Relaxed structures: Cmcm Fe3Al2Si4(010) on P4/nmm ZrSiS(001)

3 cells of Fe3Al2Si4(010) on 9 of ZrSiS(001), with [10-1] along [100]; the film is strained by +4.3% and +0.1% in the plane and −1.3% along its normal. The learned potential PET-MAD placed the film on the substrate, for up to three pairs of terminations. DFT then relaxed up to 6 Å on each side of the interface, with the rest of the substrate held and the rest of the film rigid, and the same atoms of each slab alone.

The strained slab of Cmcm Fe3Al2Si4(010) alone (24 Al, 36 Fe and 48 Si atoms), relaxed in r2SCAN+rVV10:
108
Lattice="-10.6314 0 0 -3.5438 -10.6314 0 0 0 25.6" pbc="T T F"
Si -5.31 -7.653 6.929
Si -4.129 -4.109 6.929
Si -2.948 -0.565 6.929
Al -7.28 -8.935 8.048
Al -6.099 -5.391 8.048
Al -4.918 -1.847 8.047
Al -4.58 -9.895 8.09
Si -11.639 -9.11 8.12
Al -3.399 -6.351 8.09
Si -10.458 -5.566 8.12
Al -2.218 -2.807 8.09
Si -9.278 -2.022 8.12
Fe -9.473 -8.198 9.284
Fe -5.306 -7.655 9.315
Fe -11.781 -7.107 9.267
Fe -8.291 -4.654 9.284
Fe -4.124 -4.111 9.315
Fe -10.6 -3.563 9.267
Fe -7.11 -1.11 9.284
Fe -2.943 -0.568 9.315
Fe -9.418 -0.02 9.267
Si -8.741 -10.401 9.569
Si -3.082 -8.447 9.596
Si -7.56 -6.857 9.569
Si -1.901 -4.903 9.596
Si -6.379 -3.313 9.569
Si -0.72 -1.359 9.596
Si -11.13 -9.496 10.39
Si -9.949 -5.952 10.39
Si -8.768 -2.408 10.39
Si -5.908 -9.426 10.573
Si -4.726 -5.882 10.573
Si -3.545 -2.338 10.573
Si -14.045 -10.356 11.282
Si -8.398 -8.512 11.272
Si -12.864 -6.812 11.282
Si -7.217 -4.968 11.272
Si -11.683 -3.268 11.282
Si -6.036 -1.424 11.272
Fe -4.139 -8.119 11.66
Fe -10.638 -7.67 11.681
Fe -6.49 -7.204 11.652
Fe -2.958 -4.575 11.66
Fe -9.456 -4.127 11.681
Fe -5.309 -3.66 11.652
Fe -1.777 -1.032 11.66
Fe -8.275 -0.583 11.681
Fe -4.128 -0.117 11.652
Al -12.557 -8.928 12.746
Al -11.375 -5.384 12.746
Al -10.194 -1.84 12.746
Al -9.87 -9.954 12.761
Al -8.689 -6.41 12.761
Al -7.508 -2.866 12.76
Si -5.899 -9.441 12.948
Si -4.718 -5.898 12.948
Si -3.537 -2.354 12.948
Si -10.621 -7.673 13.966
Si -9.44 -4.129 13.966
Si -8.258 -0.585 13.966
Al -3.999 -8.157 14.178
Al -6.621 -7.179 14.179
Al -2.818 -4.614 14.178
Al -5.44 -3.635 14.179
Al -1.637 -1.07 14.178
Al -4.259 -0.091 14.179
Fe -10.043 -9.921 15.232
Fe -5.903 -9.442 15.232
Fe -12.393 -8.958 15.231
Fe -8.862 -6.377 15.232
Fe -4.722 -5.898 15.232
Fe -11.212 -5.415 15.231
Fe -7.681 -2.833 15.232
Fe -3.541 -2.354 15.232
Fe -10.031 -1.871 15.231
Si -3.657 -10.268 15.592
Si -8.144 -8.61 15.595
Si -2.476 -6.724 15.592
Si -6.963 -5.066 15.595
Si -1.294 -3.18 15.592
Si -5.782 -1.523 15.595
Si -10.627 -7.664 16.274
Si -9.446 -4.12 16.274
Si -8.264 -0.576 16.274
Si -5.313 -7.666 16.837
Si -4.132 -4.122 16.837
Si -2.951 -0.578 16.837
Si -8.967 -10.291 17.307
Si -13.47 -8.578 17.301
Si -7.786 -6.748 17.307
Si -12.289 -5.034 17.301
Si -6.604 -3.204 17.307
Si -11.107 -1.49 17.301
Fe -4.666 -9.91 17.566
Fe -11.216 -9.434 17.59
Fe -7.134 -8.963 17.571
Fe -3.485 -6.366 17.566
Fe -10.035 -5.89 17.59
Fe -5.953 -5.419 17.571
Fe -2.304 -2.823 17.566
Fe -8.854 -2.346 17.59
Fe -4.772 -1.875 17.571
Al -9.372 -8.159 18.577
Al -11.884 -7.166 18.573
Al -8.19 -4.615 18.577
Al -10.703 -3.622 18.573
Al -7.009 -1.071 18.577
Al -9.521 -0.078 18.573
